Relaxed structures: P-3m1 TiSe2(0001) on F-43m ZnTe(100)

10 cells of TiSe2(0001) on 6 of ZnTe(100), with [1-100] along [001]; the film is strained by +3.0% and −0.9% in the plane and −0.3% along its normal. The learned potential PET-MAD placed the film on the substrate, for up to three pairs of terminations. DFT then relaxed up to 6 Å on each side of the interface, with the rest of the substrate held and the rest of the film rigid, and the same atoms of each slab alone.

The interface (40 Se, 36 Te, 20 Ti and 36 Zn atoms), relaxed in r2SCAN+rVV10:
132
Lattice="4.303 4.303 0 -12.909 12.909 0 0 0 40.96" pbc="T T F"
Zn -0.003 0.005 6.667
Te 0.002 2.439 6.714
Zn -4.306 4.308 6.667
Te 0.004 6.177 6.711
Te -4.301 6.742 6.714
Zn -8.609 8.611 6.667
Te -4.299 10.48 6.711
Te -8.604 11.045 6.714
Te -8.602 14.783 6.711
Zn -2.15 2.154 8.306
Zn -6.453 6.457 8.306
Zn -2.148 6.455 8.304
Zn -10.756 10.76 8.306
Zn -6.45 10.758 8.304
Zn -10.754 15.061 8.304
Te -2.165 4.304 9.841
Te 2.165 4.303 9.841
Te -6.468 8.607 9.841
Te -2.138 8.606 9.841
Te -10.771 12.911 9.841
Te -6.441 12.909 9.841
Zn 0 0 11.366
Zn -4.303 4.303 11.366
Zn 0 4.303 11.366
Zn -8.606 8.606 11.366
Zn -4.303 8.606 11.366
Zn -8.606 12.909 11.366
Te 0 2.151 12.887
Te -4.303 6.455 12.887
Te 0 6.455 12.887
Te -8.606 10.758 12.887
Te -4.303 10.758 12.887
Te -8.606 15.06 12.887
Zn -2.151 2.151 14.409
Zn 2.151 2.151 14.409
Zn -6.455 6.454 14.409
Zn -2.151 6.454 14.409
Zn -10.758 10.758 14.409
Zn -6.455 10.757 14.409
Te -2.151 4.303 15.93
Te 2.152 4.303 15.93
Te -6.455 8.606 15.93
Te -2.151 8.606 15.93
Te -10.758 12.909 15.93
Te -6.455 12.909 15.93
Zn 0 0 17.451
Zn -4.303 4.303 17.451
Zn 0 4.303 17.451
Zn -8.606 8.606 17.451
Zn -4.303 8.606 17.451
Zn -8.606 12.909 17.451
Te -4.299 10.743 18.937
Te -8.611 10.772 18.936
Te 0.008 2.154 18.969
Te -4.305 6.462 18.958
Te -0.011 6.451 18.965
Te -8.606 15.052 18.956
Zn -2.164 6.479 20.517
Zn 2.148 6.453 20.504
Zn -2.153 10.739 20.49
Zn -10.759 10.768 20.488
Zn -6.454 10.759 20.462
Zn -10.743 15.025 20.521
Te -2.383 4.316 22.026
Te 2.369 4.29 22.02
Te -6.753 8.604 21.965
Te -6.166 12.915 21.976
Te -1.991 8.622 22.079
Te -10.917 12.878 22.079
Zn -0.007 4.284 22.818
Zn -4.397 8.755 22.777
Zn -8.516 12.717 22.794
Se -2.588 6.789 25.331
Se -5.112 9.36 25.284
Se -1.713 10.238 25.332
Se -7.829 11.966 25.264
Se -4.311 12.824 25.285
Se -10.374 14.568 25.336
Se -6.94 15.412 25.316
Se -0.015 4.204 25.368
Se 3.422 5.078 25.372
Se 0.839 7.654 25.356
Ti -6.636 7.936 26.815
Ti -9.267 10.504 26.797
Ti -5.749 11.413 26.768
Ti -8.39 13.988 26.825
Ti -1.516 2.751 26.871
Ti 2.012 3.627 26.897
Ti -4.035 5.382 26.851
Ti -0.624 6.262 26.872
Ti -3.137 8.799 26.864
Ti -11.805 13.122 26.864
Se -4.636 7.37 28.34
Se -7.201 9.95 28.26
Se -3.787 10.807 28.305
Se -9.788 12.49 28.328
Se -6.367 13.342 28.292
Se 0.53 2.189 28.368
Se -2.041 4.768 28.357
Se 1.372 5.614 28.367
Se -1.185 8.223 28.371
Se -8.92 15.937 28.371
Se -0.076 4.166 31.36
Se 3.366 5.027 31.36
Se -2.658 6.748 31.36
Se 0.784 7.609 31.36
Se -5.24 9.33 31.36
Se -1.797 10.19 31.36
Se -7.822 11.912 31.36
Se -4.379 12.772 31.36
Se -10.403 14.493 31.36
Se -6.961 15.354 31.36
Ti -1.526 2.711 32.867
Ti 1.916 3.571 32.867
Ti -4.108 5.293 32.867
Ti -0.666 6.153 32.867
Ti -6.69 7.874 32.867
Ti -3.247 8.735 32.867
Ti -9.272 10.456 32.867
Ti -5.829 11.317 32.867
Ti -11.853 13.038 32.867
Ti -8.411 13.899 32.867
Se 0.473 2.135 34.37
Se -2.109 4.716 34.37
Se 1.333 5.577 34.37
Se -4.691 7.298 34.37
Se -1.249 8.159 34.37
Se -7.273 9.88 34.37
Se -3.83 10.741 34.37
Se -9.855 12.462 34.37
Se -6.412 13.322 34.37
Se -8.994 15.904 34.37

The strained slab of P-3m1 TiSe2(0001) alone (40 Se and 20 Ti atoms), relaxed in r2SCAN+rVV10:
60
Lattice="4.303 4.303 0 -12.909 12.909 0 0 0 22.4" pbc="T T F"
Se -0.007 4.221 6.602
Se 3.435 5.082 6.602
Se -2.589 6.802 6.602
Se 0.853 7.663 6.602
Se -5.171 9.384 6.601
Se -1.729 10.245 6.601
Se -7.753 11.966 6.601
Se -4.311 12.827 6.601
Se -10.335 14.548 6.601
Se -6.893 15.409 6.601
Ti -1.465 2.79 8.111
Ti 1.975 3.652 8.11
Ti -4.048 5.371 8.111
Ti -0.607 6.234 8.111
Ti -6.63 7.952 8.11
Ti -3.189 8.815 8.109
Ti -9.212 10.534 8.11
Ti -5.771 11.396 8.108
Ti -11.793 13.116 8.11
Ti -8.352 13.979 8.11
Se 0.545 2.195 9.614
Se -2.037 4.778 9.614
Se 1.406 5.638 9.614
Se -4.62 7.359 9.613
Se -1.177 8.22 9.614
Se -7.201 9.941 9.613
Se -3.758 10.801 9.613
Se -9.782 12.523 9.613
Se -6.34 13.382 9.613
Se -8.921 15.964 9.613
Se -0.048 4.188 12.672
Se 3.395 5.048 12.672
Se -2.63 6.769 12.672
Se 0.813 7.63 12.672
Se -5.212 9.351 12.672
Se -1.769 10.212 12.672
Se -7.793 11.933 12.672
Se -4.351 12.793 12.672
Se -10.375 14.515 12.672
Se -6.933 15.375 12.672
Ti -1.498 2.732 14.179
Ti 1.944 3.593 14.179
Ti -4.08 5.314 14.179
Ti -0.637 6.175 14.179
Ti -6.662 7.896 14.179
Ti -3.219 8.756 14.179
Ti -9.243 10.477 14.179
Ti -5.801 11.338 14.179
Ti -11.825 13.059 14.179
Ti -8.383 13.92 14.179
Se 0.501 2.156 15.682
Se -2.081 4.738 15.682
Se 1.362 5.598 15.682
Se -4.663 7.319 15.682
Se -1.22 8.18 15.682
Se -7.244 9.901 15.682
Se -3.802 10.762 15.682
Se -9.826 12.483 15.682
Se -6.384 13.344 15.682
Se -8.966 15.925 15.682

The interface (40 Se, 36 Te, 20 Ti and 36 Zn atoms), relaxed in r2SCAN+rVV10:
132
Lattice="4.303 4.303 0 -12.909 12.909 0 0 0 44.8" pbc="T T F"
Te 0.005 6.438 6.901
Te -4.298 10.741 6.901
Te -8.601 15.044 6.901
Zn -1.569 6.461 8.828
Zn 1.576 6.464 8.833
Zn -5.872 10.764 8.828
Zn -2.727 10.767 8.833
Zn -10.175 15.067 8.828
Zn -7.03 15.07 8.833
Te -2.152 4.312 10.224
Te 2.153 4.307 10.222
Te -6.455 8.615 10.224
Te -2.15 8.61 10.222
Te -10.758 12.918 10.224
Te -6.453 12.913 10.222
Zn 0 0.021 11.762
Zn -4.303 4.324 11.762
Zn 0.001 4.281 11.759
Zn -8.606 8.627 11.762
Zn -4.302 8.584 11.759
Zn -8.605 12.887 11.759
Te 0 2.151 13.274
Te -4.303 6.455 13.274
Te 0 6.455 13.274
Te -8.606 10.758 13.274
Te -4.303 10.758 13.274
Te -8.606 15.06 13.274
Zn -2.151 2.151 14.795
Zn 2.151 2.151 14.795
Zn -6.455 6.454 14.795
Zn -2.151 6.454 14.795
Zn -10.758 10.758 14.795
Zn -6.455 10.757 14.795
Te -2.151 4.303 16.316
Te 2.152 4.303 16.316
Te -6.455 8.606 16.316
Te -2.151 8.606 16.316
Te -10.758 12.909 16.316
Te -6.455 12.909 16.316
Zn 0 0 17.838
Zn -4.303 4.303 17.838
Zn 0 4.303 17.838
Zn -8.606 8.606 17.838
Zn -4.303 8.606 17.838
Zn -8.606 12.909 17.838
Te 0 2.151 19.359
Te -4.303 6.455 19.359
Te 0 6.455 19.359
Te -8.606 10.758 19.359
Te -4.303 10.758 19.359
Te -8.606 15.06 19.359
Zn -2.131 6.453 20.871
Zn 2.131 6.459 20.875
Zn -6.436 10.754 20.867
Zn -2.173 10.755 20.871
Zn -10.736 15.06 20.876
Zn -6.478 15.06 20.878
Te -2.145 4.309 22.411
Te 2.162 4.308 22.407
Te -6.455 8.605 22.401
Te -2.148 8.604 22.405
Te -10.756 12.91 22.413
Te -6.468 12.897 22.404
Zn 0.008 0.591 23.822
Zn 0.015 3.736 23.813
Zn -4.297 4.888 23.806
Zn -4.301 8.032 23.799
Zn -8.612 9.163 23.797
Zn -8.607 12.303 23.82
Te -0.016 2.17 25.745
Te -4.339 6.465 25.728
Te -8.669 10.716 25.739
Se -0.06 4.225 28.939
Se 0.801 7.67 28.93
Se -5.222 9.386 28.925
Se -1.784 10.243 28.948
Se -4.365 12.831 28.931
Se -10.387 14.55 28.936
Se -6.943 15.414 28.934
Se 3.378 5.076 28.953
Se -2.635 6.805 28.956
Se -7.8 11.979 28.957
Ti -1.514 2.799 30.442
Ti -6.677 7.96 30.432
Ti -9.255 10.55 30.449
Ti -11.835 13.125 30.447
Ti 1.92 3.658 30.454
Ti -4.092 5.383 30.456
Ti -0.655 6.252 30.459
Ti -3.245 8.826 30.451
Ti -5.819 11.409 30.453
Ti -8.402 14.001 30.455
Se -7.25 9.938 31.945
Se 0.489 2.194 31.95
Se -2.087 4.774 31.952
Se 1.355 5.638 31.952
Se -4.677 7.364 31.951
Se -1.226 8.221 31.957
Se -3.809 10.804 31.95
Se -9.836 12.525 31.952
Se -6.387 13.385 31.952
Se -8.973 15.965 31.956
Se -0.123 4.184 34.983
Se 3.319 5.045 34.983
Se -2.705 6.766 34.983
Se 0.737 7.627 34.983
Se -5.287 9.348 34.983
Se -1.844 10.208 34.983
Se -7.869 11.929 34.983
Se -4.426 12.79 34.983
Se -10.45 14.511 34.983
Se -7.008 15.372 34.983
Ti -1.573 2.729 36.491
Ti 1.869 3.589 36.491
Ti -4.155 5.31 36.491
Ti -0.712 6.171 36.491
Ti -6.737 7.892 36.491
Ti -3.294 8.753 36.491
Ti -9.319 10.474 36.491
Ti -5.876 11.335 36.491
Ti -11.9 13.056 36.491
Ti -8.458 13.916 36.491
Se 0.426 2.152 37.994
Se -2.156 4.734 37.994
Se 1.286 5.595 37.994
Se -4.738 7.316 37.994
Se -1.295 8.177 37.994
Se -7.32 9.898 37.994
Se -3.877 10.758 37.994
Se -9.901 12.48 37.994
Se -6.459 13.34 37.994
Se -9.041 15.922 37.994
